Relaxed structures from a DFT study of the threading edge (a-type) dislocation in InN (P63mc)

They can include metastable forms and reference structures, such as a clean host or a free molecule. Learned potentials proposed many of the starting structures, and made any amorphous part.

A clean dipole's atoms and cell (170 In and 170 N atoms, net moment 1 μB), relaxed in r2SCAN:
340
Lattice="30.3584 0 0.0057 1.5205 30.6977 0.0012 0 0 5.722" pbc="T T T"
In 21.891 0.116 0.017
In 25.651 0.227 0.019
In 29.493 0.505 0.033
In 10.583 0.605 0.003
In 2.963 0.75 0.024
In 6.798 0.786 0.015
In 23.708 3.173 0.01
In 27.433 3.295 0.021
In 0.881 3.551 0.047
In 8.834 3.655 0.002
In 25.425 6.25 0.006
In 29.032 6.402 0.02
In 30.43 9.65 0.009
In 29.892 22.268 0.014
In 3.011 22.406 0.001
In 27.685 25.134 0.027
In 31.379 25.372 0.019
In 4.659 25.483 0.005
In 21.478 27.784 0.022
In 25.366 27.799 0.036
In 29.258 28.18 0.038
In 2.699 28.417 0.018
In 6.426 28.521 0.011
In 4.856 3.534 0.124
N 4.549 6.211 0.051
In 2.192 6.746 0.112
In 23.41 21.705 0.16
N 11.015 6.553 2.14
N 7.381 6.768 2.105
N 16.566 9.427 2.144
N 13.119 9.598 2.131
N 9.732 9.809 2.105
N 3.26 10.027 2.102
N 6.465 10.093 2.058
N 21.748 12.407 2.139
N 18.341 12.508 2.135
N 25.161 12.457 2.147
N 14.959 12.688 2.132
N 11.598 12.886 2.122
N 1.465 13.003 2.134
N 8.272 13.115 2.105
N 4.86 13.193 2.102
N 23.428 15.504 2.121
N 20.055 15.58 2.122
N 26.781 15.698 2.143
N 16.703 15.781 2.127
N 13.348 15.979 2.129
N 30.097 16.013 2.149
N 3.128 16.227 2.134
N 9.992 16.169 2.126
N 6.579 16.274 2.126
N 21.76 18.631 2.094
N 25.065 18.702 2.122
N 18.448 18.853 2.11
N 15.095 19.066 2.128
N 11.713 19.237 2.135
N 8.287 19.349 2.14
N 4.827 19.364 2.146
N 20.379 21.863 2.076
N 16.979 22.105 2.124
N 13.52 22.275 2.14
N 22.884 24.493 2.058
N 19.121 25.044 2.119
N 15.508 25.216 2.149
N 21.893 0.089 2.212
N 18.145 0.173 2.19
N 25.663 0.208 2.211
N 14.357 0.373 2.18
N 29.504 0.468 2.217
N 10.574 0.573 2.184
N 2.995 0.809 2.219
N 6.768 0.831 2.208
N 20.038 3.147 2.185
N 23.712 3.149 2.196
N 16.343 3.248 2.174
N 27.446 3.266 2.208
N 12.598 3.421 2.17
N 0.912 3.507 2.228
N 8.81 3.605 2.185
N 18.241 6.247 2.163
N 21.832 6.198 2.173
N 25.43 6.238 2.184
N 14.638 6.375 2.154
N 29.049 6.385 2.199
N 2.329 6.679 2.236
N 20.039 9.316 2.152
N 23.523 9.303 2.159
N 26.987 9.406 2.166
N 30.372 9.65 2.165
N 28.523 12.673 2.153
N 28.357 19.032 2.152
N 1.38 19.267 2.151
N 26.413 21.996 2.157
N 29.854 22.27 2.177
N 3 22.41 2.165
N 6.52 22.449 2.158
N 10.032 22.399 2.15
N 27.72 25.142 2.202
N 11.889 25.382 2.161
N 31.382 25.364 2.194
N 4.66 25.478 2.18
N 8.275 25.481 2.171
N 21.504 27.788 2.223
N 25.36 27.827 2.234
N 17.638 28.045 2.184
N 29.254 28.144 2.22
N 13.868 28.247 2.174
N 2.703 28.411 2.202
N 10.128 28.446 2.182
N 6.425 28.52 2.196
N 4.893 3.931 2.252
In 5.023 6.18 2.483
In 16.408 5.312 2.848
In 12.776 5.476 2.837
In 9.113 5.663 2.803
In 18.271 8.305 2.847
In 14.787 8.432 2.837
In 11.342 8.597 2.821
In 7.974 8.775 2.768
In 20.018 11.362 2.844
In 16.596 11.479 2.836
In 13.21 11.652 2.828
In 9.849 11.853 2.815
In 3.225 12.03 2.834
In 6.543 12.089 2.808
In 21.723 14.44 2.835
In 18.321 14.55 2.831
In 25.16 14.489 2.845
In 14.962 14.738 2.828
In 11.606 14.933 2.825
In 1.5 15.025 2.848
In 8.254 15.136 2.829
In 4.869 15.201 2.832
In 23.433 17.519 2.819
In 20.047 17.611 2.818
In 16.706 17.825 2.823
In 13.349 18.026 2.828
In 9.968 18.204 2.835
In 3.133 18.253 2.85
In 6.555 18.3 2.841
In 22.004 20.656 2.774
In 24.832 20.727 2.822
In 18.6 20.876 2.808
In 15.194 21.109 2.824
In 11.742 21.278 2.835
In 8.265 21.386 2.845
In 20.725 23.83 2.837
In 17.248 24.132 2.821
In 13.654 24.315 2.835
In 10.06 24.442 2.846
In 15.692 27.249 2.848
In 11.955 27.429 2.85
In 18.167 2.249 2.861
In 21.874 2.178 2.874
In 25.601 2.282 2.882
In 14.432 2.426 2.856
In 29.401 2.519 2.898
In 10.672 2.621 2.862
In 2.934 2.899 2.892
In 6.822 2.914 2.88
In 20.025 5.214 2.859
In 23.641 5.215 2.869
In 27.28 5.327 2.879
In 0.615 5.566 2.883
In 21.779 8.254 2.856
In 25.288 8.293 2.866
In 28.766 8.431 2.874
In 1.79 8.667 2.85
In 23.471 11.347 2.851
In 26.91 11.45 2.859
In 30.287 11.689 2.859
In 28.537 14.71 2.854
In 26.803 17.727 2.85
In 30.12 18.045 2.859
In 28.227 21.049 2.87
In 1.293 21.299 2.859
In 4.773 21.399 2.852
In 29.626 24.297 2.882
In 2.875 24.448 2.864
In 6.471 24.491 2.855
N 23.753 24.484 2.915
In 19.465 27.044 2.866
In 27.419 27.148 2.913
In 31.225 27.404 2.884
In 4.592 27.526 2.869
In 8.265 27.531 2.86
In 21.502 29.913 2.879
In 25.337 29.948 2.89
In 17.716 30.094 2.866
In 29.165 30.194 2.894
In 13.942 30.292 2.86
In 2.649 30.472 2.877
In 10.153 30.505 2.86
In 6.409 30.582 2.876
In 4.888 8.994 3.017
In 26.109 23.953 2.979
In 23.443 27.166 2.989
N 5.418 6.202 4.915
N 7.919 8.836 4.935
N 21.833 20.606 4.922
N 18.171 2.252 5.044
N 14.432 2.452 5.034
N 10.662 2.653 5.043
N 20.025 5.217 5.033
N 23.64 5.221 5.044
N 16.411 5.317 5.022
N 12.792 5.483 5.009
N 9.179 5.655 4.977
N 21.78 8.25 5.021
N 18.267 8.3 5.012
N 25.299 8.288 5.03
N 14.779 8.424 5.001
N 28.803 8.428 5.037
N 11.32 8.594 4.984
N 1.885 8.702 5.014
N 20.012 11.349 5.003
N 23.472 11.335 5.01
N 26.92 11.432 5.017
N 16.586 11.462 4.997
N 13.204 11.633 4.989
N 30.301 11.667 5.013
N 9.851 11.846 4.97
N 3.234 11.997 4.979
N 6.539 12.067 4.953
N 21.72 14.425 4.989
N 18.307 14.53 4.988
N 25.171 14.472 4.999
N 14.951 14.72 4.99
N 28.56 14.686 5.01
N 11.596 14.918 4.987
N 1.518 15.001 4.999
N 8.245 15.119 4.981
N 4.872 15.195 4.979
N 23.439 17.506 4.967
N 20.027 17.583 4.968
N 26.835 17.696 5
N 16.701 17.812 4.984
N 13.34 18.011 4.993
N 30.135 18.026 5.015
N 3.138 18.242 5.004
N 9.958 18.191 4.995
N 6.552 18.292 4.998
N 25.039 20.672 4.967
N 18.567 20.889 4.968
N 28.285 21.049 5.026
N 15.18 21.1 4.993
N 1.313 21.293 5.023
N 11.733 21.271 5.004
N 4.776 21.396 5.018
N 8.261 21.383 5.011
N 20.918 23.93 4.969
N 17.285 24.146 5.002
N 13.662 24.323 5.016
N 2.87 24.461 5.042
N 6.468 24.501 5.032
N 10.059 24.451 5.024
N 19.49 27.094 5.049
N 15.702 27.277 5.033
N 11.957 27.45 5.035
N 8.262 27.552 5.044
N 17.726 30.126 5.047
N 13.942 30.326 5.042
N 21.875 2.179 5.059
N 25.597 2.287 5.066
N 29.405 2.555 5.08
N 2.94 2.872 5.091
N 6.796 2.911 5.08
N 27.276 5.335 5.054
N 0.581 5.557 5.057
N 25.972 24.021 5.102
N 29.61 24.314 5.061
N 23.407 26.767 5.117
N 27.389 27.192 5.095
N 31.213 27.433 5.071
N 4.588 27.55 5.054
N 21.532 29.868 5.073
N 25.306 29.889 5.084
N 29.155 30.231 5.078
N 2.638 30.491 5.069
N 10.155 30.525 5.05
N 6.408 30.61 5.072
In 23.278 24.518 5.347
In 6.294 10.043 5.632
In 20.324 21.923 5.632
In 18.147 0.194 5.721
In 14.358 0.407 5.72
In 20.034 3.168 5.722
In 16.344 3.27 5.71
In 12.607 3.45 5.707
In 21.828 6.208 5.718
In 18.239 6.256 5.707
In 14.646 6.384 5.695
In 11.051 6.566 5.68
In 7.574 6.869 5.695
In 20.034 9.312 5.707
In 23.526 9.3 5.716
In 16.557 9.42 5.697
In 27.006 9.4 5.725
In 13.105 9.589 5.685
In 9.699 9.823 5.667
In 3.467 9.972 5.679
In 21.744 12.399 5.705
In 25.166 12.446 5.714
In 18.331 12.495 5.697
In 14.95 12.672 5.689
In 28.538 12.654 5.719
In 11.593 12.873 5.683
In 1.496 12.971 5.706
In 8.252 13.088 5.677
In 4.866 13.18 5.676
In 23.43 15.498 5.696
In 20.044 15.563 5.692
In 26.799 15.674 5.714
In 16.693 15.765 5.687
In 13.337 15.96 5.689
In 30.12 15.989 5.715
In 9.978 16.149 5.691
In 3.139 16.21 5.703
In 6.576 16.259 5.694
In 21.756 18.609 5.672
In 25.074 18.669 5.7
In 18.449 18.846 5.677
In 15.089 19.046 5.69
In 28.37 19.01 5.72
In 1.389 19.249 5.716
In 11.704 19.22 5.697
In 8.281 19.337 5.703
In 4.828 19.351 5.709
In 26.509 22.031 5.716
In 16.957 22.101 5.684
In 13.512 22.266 5.698
In 6.52 22.444 5.715
In 10.028 22.393 5.707
In 19.186 25.035 5.667
In 15.523 25.223 5.699
In 11.892 25.387 5.709
In 8.274 25.484 5.718
In 17.628 28.077 5.725
In 13.868 28.272 5.718
In 10.133 28.449 5.722

A clean dipole's atoms and cell (170 In and 170 N atoms), relaxed in r2SCAN:
340
Lattice="30.1405 0 0.1767 1.6834 30.7847 0.0125 0 0 5.722" pbc="T T T"
In 4.938 14.784 0.033
In 3.213 17.819 0.032
In 1.42 20.854 0.039
In 4.871 20.974 0.042
In 2.94 23.969 0.029
In 12.486 5.015 0.081
In 8.702 5.233 0.089
In 14.62 7.99 0.098
In 11.149 8.211 0.131
In 16.585 11.054 0.103
In 13.243 11.271 0.113
In 9.991 11.593 0.134
In 6.646 11.758 0.057
In 15.023 14.37 0.091
In 11.721 14.627 0.094
In 8.361 14.809 0.081
In 6.638 17.911 0.053
In 10.069 17.864 0.072
In 8.353 20.993 0.053
In 25.105 13.973 0.156
In 23.39 17.005 0.152
In 26.714 17.221 0.196
In 29.995 17.586 0.198
In 28.187 20.625 0.238
N 22.83 22.215 0.186
In 29.45 23.797 0.208
In 27.27 26.649 0.18
In 31.058 26.851 0.188
In 7.917 8.594 0.306
In 24.971 20.194 0.273
In 25.824 23.59 0.294
N 20.632 23.642 2.048
N 0.835 4.952 2.123
N 4.663 5.159 2.11
N 2.344 8.154 2.073
N 3.367 11.543 2.121
N 2.855 2.096 2.164
N 10.467 2.123 2.242
N 6.67 2.314 2.21
N 6.704 11.811 2.191
N 1.585 14.557 2.156
N 11.728 14.632 2.25
N 4.937 14.805 2.18
N 8.38 14.828 2.227
N 20.066 17.18 2.242
N 16.773 17.481 2.234
N 13.449 17.704 2.233
N 3.206 17.833 2.186
N 6.643 17.922 2.207
N 10.082 17.875 2.226
N 21.756 20.173 2.217
N 18.553 20.569 2.195
N 15.214 20.774 2.214
N 1.43 20.864 2.194
N 11.817 20.923 2.219
N 4.877 20.979 2.2
N 8.357 20.996 2.212
N 17.238 23.759 2.194
N 13.708 23.917 2.215
N 2.965 23.961 2.198
N 6.557 24.031 2.206
N 10.143 24.014 2.215
N 19.497 26.619 2.239
N 15.742 26.81 2.23
N 4.661 26.991 2.201
N 8.351 27.04 2.214
N 12.032 26.978 2.225
N 2.713 29.846 2.183
N 13.966 29.855 2.244
N 6.488 30.029 2.205
N 10.212 30.031 2.228
N 18.003 1.745 2.271
N 21.703 1.684 2.288
N 25.412 1.723 2.308
N 14.244 1.925 2.256
N 29.193 1.889 2.321
N 19.875 4.727 2.281
N 23.535 4.707 2.292
N 16.202 4.829 2.273
N 27.223 4.778 2.301
N 12.473 5.014 2.274
N 8.68 5.23 2.289
N 18.137 7.837 2.277
N 21.707 7.761 2.285
N 25.287 7.781 2.294
N 28.879 7.904 2.294
N 14.565 7.993 2.279
N 10.963 8.223 2.314
N 19.991 10.9 2.273
N 23.44 10.855 2.289
N 26.879 10.944 2.3
N 16.578 11.06 2.267
N 30.257 11.169 2.297
N 13.217 11.278 2.276
N 9.977 11.587 2.281
N 21.716 13.97 2.275
N 25.104 13.994 2.305
N 18.352 14.134 2.256
N 28.446 14.217 2.322
N 15.027 14.38 2.254
N 23.4 17.039 2.288
N 26.714 17.243 2.343
N 23.391 26.339 2.314
N 21.527 29.458 2.287
N 25.248 29.454 2.324
N 29.056 29.645 2.344
N 17.735 29.657 2.26
N 29.988 17.599 2.356
N 25.012 20.267 2.402
N 28.207 20.639 2.389
In 22.179 22.273 2.446
N 26.033 23.597 2.44
N 29.529 23.804 2.374
N 27.272 26.614 2.366
N 31.062 26.825 2.368
N 7.484 8.628 2.502
In 4.282 7.225 2.637
In 0.994 1.123 2.837
In 2.78 4.163 2.817
In 0.611 7.003 2.791
In 1.886 10.165 2.811
In 5.116 10.585 2.836
In 16.083 0.925 2.935
In 12.313 1.123 2.919
In 4.798 1.317 2.856
In 8.526 1.314 2.892
In 14.302 3.978 2.947
In 10.541 4.173 2.94
In 6.667 4.41 2.87
In 3.339 13.564 2.87
In 6.656 13.793 2.925
In 18.328 16.174 2.948
In 15.032 16.436 2.939
In 1.604 16.589 2.878
In 11.709 16.674 2.94
In 4.947 16.821 2.903
In 8.347 16.848 2.932
In 20.046 19.212 2.926
In 16.812 19.537 2.914
In 13.47 19.75 2.922
In 3.187 19.864 2.897
In 10.067 19.911 2.921
In 6.62 19.954 2.909
In 18.914 22.596 2.859
In 15.433 22.812 2.898
In 4.779 23.016 2.892
In 8.346 23.037 2.902
In 11.902 22.964 2.907
In 21.332 25.557 2.871
In 17.56 25.781 2.89
In 2.832 26.005 2.876
In 13.844 25.96 2.901
In 6.517 26.078 2.888
In 10.176 26.061 2.899
In 19.577 28.66 2.936
In 15.803 28.857 2.92
In 12.05 29.033 2.908
In 4.637 29.05 2.872
In 8.348 29.097 2.89
In 19.842 0.748 2.952
In 23.558 0.747 2.976
In 27.336 0.922 2.996
In 21.699 3.743 2.969
In 18.019 3.806 2.956
In 25.39 3.787 2.981
In 29.133 3.95 2.987
In 19.903 6.779 2.97
In 23.501 6.759 2.979
In 27.113 6.831 2.983
In 16.314 6.882 2.962
In 12.716 7.06 2.967
N 6.114 8.574 2.954
In 21.702 9.806 2.982
In 25.186 9.824 2.995
In 18.236 9.884 2.972
In 28.643 9.942 2.998
In 14.824 10.04 2.973
In 11.472 10.248 3.001
In 8.249 10.623 3.041
In 19.984 12.937 2.974
In 23.413 12.887 2.998
In 26.84 12.976 3.017
In 16.612 13.108 2.961
In 30.199 13.207 3.022
In 13.287 13.335 2.962
In 9.986 13.625 2.967
In 21.685 15.992 2.981
In 25.107 16.011 3.029
In 28.463 16.245 3.046
In 23.379 19.04 3.008
In 25.426 25.59 3.049
In 29.228 25.834 3.044
In 23.378 28.459 2.969
In 27.196 28.677 3.013
In 31 28.881 3.033
In 9.112 7.235 3.058
In 26.722 19.252 3.088
In 29.968 19.635 3.075
In 27.871 22.652 3.092
In 31.363 22.894 3.064
In 24.632 22.224 3.26
N 3.924 7.132 4.81
N 0.993 1.144 5.021
N 4.807 1.342 5.049
N 2.768 4.162 5.001
N 0.508 6.987 4.956
N 1.842 10.163 4.961
N 5.039 10.606 4.99
N 3.339 13.572 5.016
N 1.61 16.59 5.034
N 19.073 22.578 5.032
N 19.84 0.77 5.14
N 16.084 0.951 5.119
N 12.315 1.152 5.105
N 8.527 1.345 5.085
N 18.018 3.824 5.136
N 21.699 3.759 5.148
N 14.305 3.998 5.128
N 10.543 4.203 5.127
N 6.674 4.461 5.077
N 19.908 6.785 5.139
N 23.494 6.767 5.149
N 16.339 6.885 5.132
N 12.798 7.048 5.135
N 21.699 9.803 5.141
N 18.237 9.876 5.13
N 14.836 10.026 5.13
N 19.976 12.924 5.128
N 16.606 13.095 5.119
N 13.281 13.316 5.123
N 9.987 13.603 5.114
N 6.668 13.761 5.061
N 21.685 15.972 5.128
N 18.33 16.166 5.104
N 15.029 16.417 5.102
N 11.703 16.658 5.098
N 4.956 16.807 5.052
N 8.345 16.827 5.081
N 23.442 18.988 5.141
N 20.103 19.208 5.072
N 16.846 19.519 5.077
N 13.481 19.736 5.086
N 3.181 19.857 5.055
N 6.619 19.944 5.068
N 10.067 19.898 5.082
N 15.484 22.807 5.079
N 4.765 23.018 5.066
N 8.345 23.038 5.075
N 11.915 22.962 5.082
N 21.389 25.615 5.07
N 17.577 25.793 5.083
N 2.828 26.019 5.06
N 13.849 25.973 5.087
N 6.517 26.091 5.069
N 10.177 26.073 5.08
N 19.584 28.682 5.125
N 15.806 28.882 5.106
N 4.64 29.073 5.058
N 8.351 29.115 5.075
N 12.05 29.057 5.094
N 23.565 0.769 5.164
N 27.337 0.946 5.18
N 25.389 3.805 5.161
N 29.125 3.965 5.167
N 27.083 6.835 5.152
N 9.324 7.227 5.204
In 5.464 8.504 5.215
N 25.178 9.82 5.153
N 28.621 9.934 5.153
N 11.496 10.229 5.155
N 8.295 10.552 5.171
N 23.416 12.877 5.152
N 26.851 12.966 5.17
N 30.208 13.203 5.18
N 25.129 15.993 5.175
N 28.475 16.244 5.201
N 26.714 19.26 5.235
N 29.946 19.635 5.233
N 31.311 22.894 5.242
N 25.405 25.595 5.248
N 29.215 25.839 5.236
N 23.39 28.486 5.17
N 27.196 28.696 5.203
N 30.998 28.902 5.219
N 27.69 22.645 5.274
N 24.202 22.183 5.457
In 4.609 5.218 5.634
In 2.19 8.139 5.624
In 20.996 23.549 5.596
In 2.848 2.121 5.698
In 6.66 2.34 5.731
In 0.818 4.967 5.653
In 3.314 11.54 5.697
In 1.586 14.55 5.722
In 4.66 27.013 5.743
In 2.711 29.877 5.722
In 6.49 30.053 5.739
In 21.699 1.703 5.826
In 17.998 1.765 5.807
In 25.411 1.751 5.844
In 14.245 1.941 5.792
In 10.467 2.139 5.774
In 19.873 4.738 5.822
In 23.532 4.721 5.834
In 16.205 4.839 5.81
In 27.217 4.794 5.838
In 18.149 7.837 5.823
In 21.704 7.763 5.834
In 25.271 7.782 5.843
In 28.83 7.901 5.839
In 19.986 10.891 5.835
In 21.704 13.954 5.847
In 18.345 14.132 5.821
In 20.068 17.187 5.818
In 16.77 17.472 5.795
In 13.443 17.694 5.797
In 21.838 20.195 5.785
In 18.602 20.561 5.764
In 15.24 20.762 5.778
In 11.822 20.916 5.783
In 17.346 23.738 5.751
In 13.74 23.916 5.768
In 6.55 24.04 5.759
In 10.148 24.02 5.768
In 23.384 26.39 5.829
In 19.509 26.613 5.776
In 15.749 26.819 5.771
In 12.032 26.992 5.767
In 8.35 27.056 5.756
In 21.518 29.481 5.816
In 17.735 29.674 5.797
In 13.965 29.873 5.782
In 10.205 30.051 5.762
In 29.188 1.919 5.858
In 23.432 10.845 5.852
In 26.867 10.93 5.864
In 30.227 11.154 5.86
In 28.449 14.201 5.889
In 25.246 29.486 5.853
In 29.054 29.679 5.881

A clean dipole's atoms and cell (170 In and 170 N atoms), relaxed in r2SCAN:
340
Lattice="30.1237 0 0.0005 1.6829 30.7965 0.0001 0 0 5.722" pbc="T T T"
N 19.974 10.902 2.15
N 23.423 10.855 2.149
N 26.863 10.944 2.149
N 30.239 11.169 2.147
N 3.357 11.542 2.124
N 9.948 11.59 2.126
N 6.652 11.841 2.099
N 21.698 13.971 2.141
N 25.086 13.993 2.14
N 18.337 14.141 2.145
N 28.429 14.216 2.142
N 15.014 14.386 2.149
N 1.581 14.56 2.14
N 11.715 14.636 2.142
N 4.922 14.82 2.131
N 8.372 14.842 2.132
N 23.378 17.04 2.123
N 20.051 17.189 2.133
N 26.699 17.236 2.133
N 16.761 17.488 2.148
N 29.969 17.603 2.145
N 13.439 17.71 2.148
N 3.198 17.843 2.143
N 6.634 17.933 2.144
N 10.075 17.886 2.144
N 21.738 20.212 2.11
N 25.003 20.231 2.111
N 18.541 20.579 2.145
N 28.193 20.648 2.144
N 15.206 20.781 2.149
N 1.427 20.874 2.147
N 11.811 20.932 2.149
N 4.87 20.988 2.149
N 8.35 21.006 2.149
N 20.637 23.634 2.117
N 26.094 23.66 2.116
N 17.227 23.768 2.148
N 29.526 23.822 2.147
N 17.989 1.75 2.17
N 21.689 1.69 2.168
N 25.399 1.731 2.169
N 14.232 1.926 2.169
N 29.18 1.898 2.169
N 2.856 2.101 2.173
N 10.457 2.122 2.174
N 6.661 2.305 2.181
N 19.86 4.731 2.163
N 23.522 4.712 2.163
N 16.186 4.832 2.164
N 27.213 4.783 2.164
N 0.843 4.961 2.165
N 12.457 5.016 2.167
N 4.661 5.189 2.175
N 8.656 5.214 2.177
N 18.12 7.84 2.158
N 21.693 7.763 2.157
N 25.277 7.782 2.157
N 28.876 7.907 2.159
N 14.544 7.996 2.161
N 2.382 8.158 2.157
N 10.932 8.226 2.159
N 5.901 8.646 2.169
N 7.423 8.658 2.174
N 16.56 11.065 2.151
N 13.197 11.282 2.15
N 13.702 23.925 2.154
N 2.964 23.972 2.154
N 6.553 24.04 2.156
N 10.138 24.022 2.156
N 23.37 26.362 2.191
N 19.496 26.625 2.175
N 27.257 26.644 2.175
N 15.74 26.816 2.165
N 31.042 26.841 2.165
N 4.655 27 2.164
N 8.347 27.046 2.164
N 12.028 26.984 2.165
N 21.513 29.476 2.176
N 25.232 29.476 2.176
N 17.725 29.667 2.171
N 29.04 29.666 2.171
N 2.711 29.861 2.169
N 13.96 29.863 2.169
N 6.482 30.035 2.172
N 10.207 30.036 2.172
In 19.831 0.756 2.845
In 23.547 0.755 2.845
In 16.072 0.929 2.846
In 27.324 0.926 2.846
In 0.997 1.121 2.847
In 12.305 1.125 2.847
In 4.798 1.308 2.844
In 8.524 1.31 2.845
In 21.687 3.75 2.846
In 18.004 3.813 2.846
In 25.379 3.793 2.846
In 14.286 3.984 2.845
In 29.123 3.954 2.846
In 6.663 4.401 2.843
In 19.888 6.784 2.848
In 23.489 6.764 2.848
In 27.104 6.836 2.846
In 16.294 6.888 2.846
In 0.624 7.009 2.843
In 12.683 7.068 2.844
In 4.296 7.23 2.838
In 9.032 7.257 2.841
In 5.113 10.585 2.837
In 8.206 10.603 2.837
In 30.183 13.215 2.848
In 13.272 13.336 2.849
In 3.342 13.57 2.846
In 9.971 13.617 2.847
In 6.654 13.809 2.848
In 21.676 15.995 2.847
In 25.094 16.017 2.847
In 18.319 16.177 2.848
In 28.447 16.251 2.846
In 15.021 16.437 2.848
In 1.602 16.597 2.847
In 11.699 16.674 2.848
In 23.378 19.05 2.829
In 20.044 19.211 2.84
In 26.712 19.257 2.84
In 16.802 19.537 2.848
In 29.948 19.644 2.849
In 13.46 19.752 2.848
In 22.084 22.238 2.777
In 24.656 22.257 2.776
In 18.879 22.6 2.844
In 27.868 22.664 2.845
In 15.42 22.816 2.84
In 31.346 22.903 2.842
In 4.776 23.024 2.844
In 8.341 23.044 2.845
In 11.896 22.97 2.843
In 21.333 25.573 2.838
In 25.414 25.598 2.838
In 17.559 25.792 2.834
In 29.206 25.844 2.835
In 2.827 26.013 2.84
In 13.842 25.967 2.839
In 6.513 26.085 2.843
In 10.173 26.068 2.843
In 23.371 28.481 2.842
In 19.57 28.676 2.845
In 27.182 28.694 2.845
In 15.797 28.868 2.844
In 30.982 28.891 2.844
In 12.047 29.04 2.844
In 4.633 29.056 2.844
In 8.345 29.102 2.844
In 2.787 4.161 2.85
In 10.526 4.184 2.851
In 21.687 9.81 2.852
In 25.171 9.828 2.852
In 18.219 9.888 2.852
In 28.627 9.948 2.853
In 14.802 10.043 2.853
In 1.885 10.176 2.852
In 11.441 10.25 2.853
In 19.97 12.94 2.852
In 23.4 12.891 2.851
In 26.825 12.981 2.851
In 16.598 13.111 2.851
In 4.941 16.833 2.852
In 8.342 16.856 2.852
In 3.181 19.874 2.851
In 10.061 19.917 2.85
In 6.615 19.962 2.851
N 19.826 0.774 5.033
N 23.551 0.775 5.033
N 16.074 0.947 5.03
N 27.322 0.949 5.03
N 0.993 1.145 5.032
N 12.308 1.143 5.032
N 4.801 1.335 5.037
N 8.52 1.334 5.037
N 18.005 3.827 5.026
N 21.686 3.764 5.026
N 25.378 3.81 5.026
N 14.293 3.994 5.026
N 29.115 3.969 5.026
N 2.776 4.166 5.035
N 10.537 4.186 5.036
N 19.895 6.788 5.017
N 23.48 6.77 5.017
N 27.069 6.838 5.015
N 16.331 6.885 5.015
N 0.506 6.988 5.007
N 12.806 7.042 5.009
N 3.939 7.151 4.976
N 9.396 7.176 4.979
N 21.683 9.805 5.011
N 25.163 9.822 5.01
N 18.222 9.878 5.01
N 28.606 9.937 5.008
N 14.827 10.03 5.01
N 1.839 10.162 5.004
N 11.492 10.231 5.007
N 5.03 10.579 4.97
N 8.295 10.599 4.972
N 19.958 12.925 5.006
N 23.399 12.878 5.005
N 26.835 12.967 5.005
N 16.594 13.1 5.009
N 30.188 13.207 5.006
N 13.271 13.322 5.01
N 3.333 13.574 4.993
N 9.982 13.622 4.995
N 6.654 13.77 4.984
N 21.661 15.968 4.993
N 25.111 15.99 4.993
N 18.318 16.174 5.003
N 28.451 16.25 5.002
N 15.019 16.424 5.01
N 1.604 16.594 5.003
N 11.695 16.669 5.006
N 4.947 16.817 5.001
N 8.335 16.839 5.001
N 23.381 18.969 4.96
N 20.085 19.221 4.986
N 26.676 19.269 4.987
N 16.835 19.528 5.011
N 29.917 19.641 5.009
N 13.473 19.746 5.012
N 3.17 19.866 5.009
N 10.059 19.908 5.01
N 6.61 19.955 5.01
N 22.611 22.153 5.032
N 24.133 22.164 5.033
N 19.101 22.585 5.02
N 27.651 22.653 5.019
N 15.489 22.814 5.021
N 31.281 22.904 5.02
N 4.756 23.028 5.018
N 8.34 23.047 5.018
N 11.913 22.971 5.019
N 21.377 25.596 5.038
N 25.372 25.622 5.037
N 17.576 25.795 5.027
N 29.189 25.849 5.027
N 2.82 26.027 5.024
N 13.847 25.978 5.025
N 6.511 26.099 5.023
N 10.173 26.08 5.024
N 23.372 28.505 5.042
N 19.576 28.688 5.035
N 27.177 28.709 5.035
N 15.801 28.885 5.03
N 30.977 28.913 5.03
N 4.634 29.08 5.03
N 8.344 29.12 5.029
N 12.044 29.061 5.031
N 6.663 4.448 5.051
In 5.378 8.553 5.634
In 7.951 8.574 5.64
In 21.688 1.708 5.706
In 17.986 1.77 5.705
In 25.4 1.755 5.705
In 14.236 1.943 5.705
In 29.175 1.92 5.705
In 2.85 2.117 5.706
In 10.463 2.134 5.706
In 6.662 2.33 5.702
In 19.86 4.743 5.704
In 23.52 4.725 5.704
In 16.191 4.843 5.7
In 27.206 4.797 5.701
In 0.826 4.967 5.695
In 12.474 5.018 5.695
In 4.619 5.212 5.698
In 8.7 5.237 5.699
In 18.137 7.84 5.705
In 21.692 7.767 5.706
In 25.257 7.786 5.705
In 28.81 7.907 5.703
In 14.614 7.994 5.702
In 2.165 8.146 5.704
In 11.154 8.21 5.706
In 23.418 10.848 5.712
In 19.972 10.893 5.711
In 26.852 10.937 5.712
In 16.573 11.058 5.709
In 30.209 11.166 5.71
In 13.231 11.273 5.71
In 3.321 11.553 5.699
In 9.988 11.6 5.702
In 6.654 11.76 5.689
In 21.69 13.954 5.713
In 25.091 13.977 5.713
In 18.334 14.137 5.71
In 28.431 14.214 5.709
In 15.011 14.373 5.709
In 1.586 14.56 5.706
In 11.714 14.634 5.709
In 4.938 14.793 5.707
In 8.356 14.815 5.708
In 23.379 17.001 5.71
In 20.062 17.193 5.708
In 26.691 17.24 5.708
In 16.761 17.474 5.709
In 29.973 17.596 5.709
In 13.434 17.699 5.712
In 3.208 17.829 5.712
In 6.633 17.92 5.712
In 10.062 17.871 5.713
In 21.826 20.207 5.698
In 24.919 20.225 5.699
In 18.592 20.561 5.713
In 28.147 20.634 5.715
In 15.231 20.767 5.713
In 1.406 20.863 5.714
In 11.814 20.923 5.713
In 4.862 20.983 5.713
In 8.346 21 5.713
In 21.001 23.553 5.701
In 25.737 23.58 5.7
In 17.35 23.743 5.705
In 29.409 23.801 5.705
In 13.739 23.922 5.707
In 2.928 23.974 5.707
In 6.544 24.046 5.709
In 10.145 24.026 5.709
In 23.37 26.41 5.705
In 19.507 26.626 5.712
In 27.246 26.649 5.712
In 15.747 26.826 5.706
In 31.034 26.856 5.707
In 4.654 27.018 5.707
In 12.029 26.998 5.707
In 8.346 27.061 5.707
In 21.508 29.501 5.706
In 25.235 29.502 5.706
In 17.728 29.686 5.708
In 29.036 29.689 5.708
In 2.709 29.884 5.707
In 13.961 29.881 5.707
In 6.486 30.056 5.706
In 10.202 30.054 5.706
